Relaxed structures: R-3m AgScO2(11-20) on Fm-3m ZrO2(111)

2 cells of AgScO2(11-20) on 6 of ZrO2(111), with [2-201] along [10-1]; the film is strained by +0.5% and −2.8% in the plane and +0.8% along its normal. The learned potential PET-MAD placed the film on the substrate, for up to three pairs of terminations. DFT then relaxed up to 6 Å on each side of the interface, with the rest of the substrate held and the rest of the film rigid, and the same atoms of each slab alone.

The interface (24 Ag, 132 O, 24 Sc and 42 Zr atoms), relaxed in r2SCAN+rVV10:
222
Lattice="-7.1852 0 0 1.7963 -9.3339 0 0 0 51.84" pbc="T T F"
O -5.386 -7.259 6.553
O -1.793 -7.259 6.553
O -3.59 -4.148 6.553
O 0.003 -4.148 6.553
O -5.386 -1.037 6.553
O -1.793 -1.037 6.553
Zr -3.594 -6.231 7.347
Zr -0.002 -6.231 7.347
Zr -5.391 -3.12 7.347
Zr -1.798 -3.12 7.347
Zr -3.594 -0.008 7.347
Zr -0.002 -0.008 7.347
O -3.591 -8.299 8.087
O 0.002 -8.299 8.087
O -5.387 -5.188 8.087
O -1.794 -5.188 8.087
O -3.591 -2.076 8.087
O 0.002 -2.076 8.087
O -3.592 -6.225 9.494
O 0.001 -6.225 9.494
O -5.388 -3.113 9.494
O -1.796 -3.113 9.494
O -3.592 -0.002 9.494
O 0.001 -0.002 9.494
Zr -3.597 -8.299 10.24
Zr -0.004 -8.299 10.24
Zr -5.393 -5.188 10.24
Zr -1.801 -5.188 10.24
Zr -3.597 -2.076 10.24
Zr -0.005 -2.076 10.24
O -5.388 -7.261 10.969
O -1.796 -7.261 10.969
O -3.592 -4.15 10.969
O 0.001 -4.15 10.969
O -5.388 -1.039 10.969
O -1.796 -1.039 10.969
O -3.593 -8.297 12.439
O 0 -8.297 12.439
O -5.389 -5.186 12.439
O -1.796 -5.186 12.439
O -3.593 -2.074 12.439
O 0 -2.074 12.439
Zr -5.389 -7.26 13.172
Zr -1.796 -7.26 13.172
Zr -3.593 -4.148 13.172
Zr 0 -4.148 13.172
Zr -5.389 -1.037 13.172
Zr -1.796 -1.037 13.172
O -3.593 -6.223 13.906
O 0 -6.223 13.906
O -5.389 -3.111 13.906
O -1.796 -3.111 13.906
O -3.593 0 13.906
O 0 0 13.906
O -5.389 -7.26 15.372
O -1.796 -7.26 15.372
O -3.593 -4.148 15.372
O 0 -4.148 15.372
O -5.389 -1.037 15.372
O -1.796 -1.037 15.372
Zr -3.593 -6.223 16.106
Zr 0 -6.223 16.106
Zr -5.389 -3.111 16.106
Zr -1.796 -3.111 16.106
Zr -3.593 0 16.106
Zr 0 0 16.106
O -3.593 -8.297 16.839
O 0 -8.297 16.839
O -5.389 -5.186 16.839
O -1.796 -5.186 16.839
O -3.593 -2.074 16.839
O 0 -2.074 16.839
O -3.593 -6.223 18.306
O 0 -6.223 18.306
O -5.389 -3.111 18.306
O -1.796 -3.111 18.306
O -3.593 0 18.306
O 0 0 18.306
Zr -3.593 -8.297 19.039
Zr 0 -8.297 19.039
Zr -5.389 -5.186 19.039
Zr -1.796 -5.186 19.039
Zr -3.593 -2.074 19.039
Zr 0 -2.074 19.039
O -5.389 -7.26 19.772
O -1.796 -7.26 19.772
O -3.593 -4.148 19.772
O 0 -4.148 19.772
O -5.389 -1.037 19.772
O -1.796 -1.037 19.772
O -5.399 -5.216 21.211
O -1.774 -5.187 21.22
O -3.478 -2.042 21.158
O -0.105 -8.367 21.326
O -3.535 -8.246 21.264
O -0.154 -2.114 21.359
Zr -3.646 -4.087 21.841
Zr -1.802 -7.158 21.907
Zr -5.389 -7.28 22.009
Zr -5.495 -1.058 22.047
Zr -1.839 -1.067 22.044
Zr 0.1 -4.155 22.061
O -5.291 -3.048 22.449
O -5.34 -9.244 22.706
O 0.033 -6.254 22.669
O -3.61 -6.088 22.746
O -2.047 -3.247 22.926
O -3.766 -0.285 22.932
O -1.818 -7.323 24.013
O 0.341 -4.186 24.065
O -1.684 -1.059 24.242
O -5.327 -7.186 24.306
O -5.941 -1.349 24.469
Zr -3.445 -6.273 24.798
Zr -0.045 -6.18 24.847
O -4.115 -4.282 24.836
Zr -1.673 -9.317 24.922
Zr -2.245 -3.079 24.986
Zr -5.4 -9.224 25.163
O -1.796 -5.155 25.285
O -0.073 -8.252 25.6
Zr -5.738 -3.131 25.565
O -3.433 -8.251 25.728
O -3.719 -1.835 25.81
O -0.679 -2.798 26.13
O 0.78 -5.24 26.392
O -6.93 -0.277 27.223
Sc -0.58 -4.217 27.668
O -5.864 -2.976 27.662
Sc -3.352 -8.643 27.814
O -1.587 -7.826 27.911
O -2.389 -5.036 27.852
Ag 0.288 -8.716 28.092
Ag -4.146 -4.058 28.061
O -1.105 -2.76 29.188
Sc -6.543 -1.73 29.177
O -3.864 -7.409 29.291
Sc -1.988 -6.391 29.28
Ag -2.92 -1.698 29.284
O -4.768 -0.665 29.275
Ag -5.617 -6.359 29.415
O -0.195 -5.332 29.388
O -7.025 -0.411 30.81
Sc -3.415 -8.703 30.917
O -2.538 -5.056 30.908
Sc -0.758 -3.99 30.876
O -6.119 -2.934 30.851
Ag 0.169 -8.702 30.961
O -1.625 -7.666 30.974
Ag -4.329 -4 30.962
O -3.917 -7.395 32.481
Ag -5.699 -6.332 32.515
Sc -2.104 -6.327 32.496
O -0.294 -5.272 32.504
O -1.212 -2.703 32.48
Sc -6.604 -1.667 32.473
Ag -3.003 -1.671 32.504
O -4.797 -0.639 32.509
Sc -3.46 -8.662 34.096
Ag 0.133 -8.658 34.097
O -1.666 -7.627 34.096
O -2.564 -5.029 34.096
Ag -4.358 -3.991 34.097
Sc -0.766 -3.995 34.096
O -6.157 -2.96 34.096
O -7.055 -0.362 34.096
O -3.911 -7.362 35.708
Ag -5.705 -6.324 35.709
Sc -2.113 -6.328 35.708
O -0.319 -5.293 35.708
O -1.217 -2.695 35.708
Sc -6.604 -1.661 35.708
Ag -3.011 -1.657 35.709
O -4.81 -0.626 35.708
Sc -3.46 -8.662 37.32
Ag 0.133 -8.658 37.321
O -1.666 -7.627 37.32
O -2.564 -5.029 37.319
Ag -4.358 -3.991 37.321
Sc -0.766 -3.995 37.32
O -6.157 -2.96 37.32
O -7.055 -0.362 37.319
O -3.911 -7.362 38.931
Ag -5.705 -6.324 38.933
Sc -2.113 -6.328 38.932
O -0.319 -5.293 38.932
O -1.217 -2.695 38.931
Sc -6.604 -1.661 38.932
Ag -3.011 -1.657 38.933
O -4.81 -0.626 38.932
Sc -3.46 -8.662 40.544
Ag 0.133 -8.658 40.545
O -1.666 -7.627 40.544
O -2.564 -5.029 40.543
Ag -4.358 -3.991 40.545
Sc -0.766 -3.995 40.544
O -6.157 -2.96 40.544
O -7.055 -0.362 40.543
O -3.909 -7.378 42.141
Ag -5.707 -6.327 42.11
Sc -2.115 -6.328 42.105
O -0.322 -5.276 42.142
O -1.215 -2.711 42.141
Sc -6.605 -1.661 42.105
Ag -3.013 -1.66 42.11
O -4.813 -0.61 42.142
Ag 0.131 -8.663 43.651
O -1.658 -7.614 43.746
O -2.572 -5.042 43.75
Ag -4.36 -3.996 43.651
O -6.149 -2.948 43.746
O -7.063 -0.375 43.75
Sc -3.461 -8.662 43.853
Sc -0.767 -3.995 43.853
Ag -5.704 -6.322 45.172
Sc -2.112 -6.33 45.196
Sc -6.602 -1.663 45.196
Ag -3.009 -1.655 45.172
O -3.871 -7.248 45.303
O -0.358 -5.406 45.304
O -1.176 -2.582 45.303
O -4.849 -0.739 45.304

The strained slab of R-3m AgScO2(11-20) alone (24 Ag, 48 O and 24 Sc atoms), relaxed in r2SCAN+rVV10:
96
Lattice="-7.1852 0 0 1.7963 -9.3339 0 0 0 30.72" pbc="T T F"
O -1.716 -7.732 6.574
O -2.534 -4.892 6.574
O -6.207 -3.065 6.574
O -7.025 -0.225 6.574
Sc -3.472 -8.647 6.684
Ag 0.12 -8.645 6.697
Ag -4.37 -3.978 6.697
Sc -0.778 -3.98 6.684
Sc -2.126 -6.313 8.017
Sc -6.616 -1.646 8.017
O -3.932 -7.359 8.129
O -0.319 -5.267 8.129
O -1.237 -2.692 8.129
O -4.809 -0.6 8.129
Ag -5.718 -6.314 8.226
Ag -3.024 -1.647 8.226
O -1.674 -7.597 9.726
O -2.577 -5.028 9.726
O -6.164 -2.93 9.726
O -7.068 -0.361 9.726
Sc -3.473 -8.646 9.769
Ag 0.12 -8.646 9.755
Ag -4.371 -3.979 9.755
Sc -0.778 -3.979 9.769
O -3.932 -7.359 11.34
Sc -2.125 -6.313 11.318
O -0.318 -5.267 11.34
O -1.237 -2.692 11.34
Sc -6.616 -1.646 11.318
O -4.809 -0.6 11.34
Ag -5.717 -6.312 11.359
Ag -3.023 -1.646 11.359
Sc -3.471 -8.647 12.943
Ag 0.123 -8.643 12.944
O -1.677 -7.612 12.943
O -2.574 -5.014 12.942
Ag -4.368 -3.976 12.944
Sc -0.776 -3.98 12.943
O -6.167 -2.945 12.943
O -7.065 -0.347 12.942
O -3.921 -7.347 14.554
Ag -5.716 -6.309 14.556
Sc -2.123 -6.313 14.554
O -0.329 -5.278 14.555
O -1.227 -2.68 14.554
Sc -6.614 -1.647 14.554
Ag -3.021 -1.643 14.556
O -4.82 -0.611 14.555
Sc -3.471 -8.647 16.166
Ag 0.123 -8.643 16.168
O -1.677 -7.612 16.167
O -2.574 -5.014 16.166
Ag -4.368 -3.976 16.168
Sc -0.776 -3.98 16.166
O -6.167 -2.945 16.167
O -7.065 -0.347 16.166
O -3.921 -7.347 17.778
Ag -5.716 -6.309 17.78
Sc -2.123 -6.313 17.778
O -0.329 -5.278 17.779
O -1.227 -2.68 17.778
Sc -6.614 -1.647 17.778
Ag -3.021 -1.643 17.78
O -4.82 -0.611 17.779
Sc -3.471 -8.647 19.39
Ag 0.123 -8.643 19.392
O -1.677 -7.612 19.39
O -2.574 -5.014 19.39
Ag -4.368 -3.976 19.392
Sc -0.776 -3.98 19.39
O -6.167 -2.945 19.39
O -7.065 -0.347 19.39
O -3.92 -7.363 20.988
Ag -5.717 -6.312 20.957
Sc -2.125 -6.313 20.952
O -0.333 -5.261 20.989
O -1.225 -2.696 20.988
Sc -6.616 -1.646 20.952
Ag -3.023 -1.645 20.957
O -4.823 -0.595 20.989
Ag 0.12 -8.648 22.497
Ag -4.37 -3.981 22.497
O -1.668 -7.599 22.593
O -2.583 -5.027 22.596
O -6.159 -2.933 22.593
O -7.073 -0.36 22.596
Sc -3.472 -8.647 22.7
Sc -0.777 -3.98 22.7
Ag -5.714 -6.307 24.019
Sc -2.122 -6.315 24.043
Sc -6.613 -1.648 24.043
Ag -3.02 -1.64 24.019
O -3.881 -7.234 24.149
O -1.187 -2.567 24.149
O -0.369 -5.391 24.151
O -4.859 -0.724 24.151
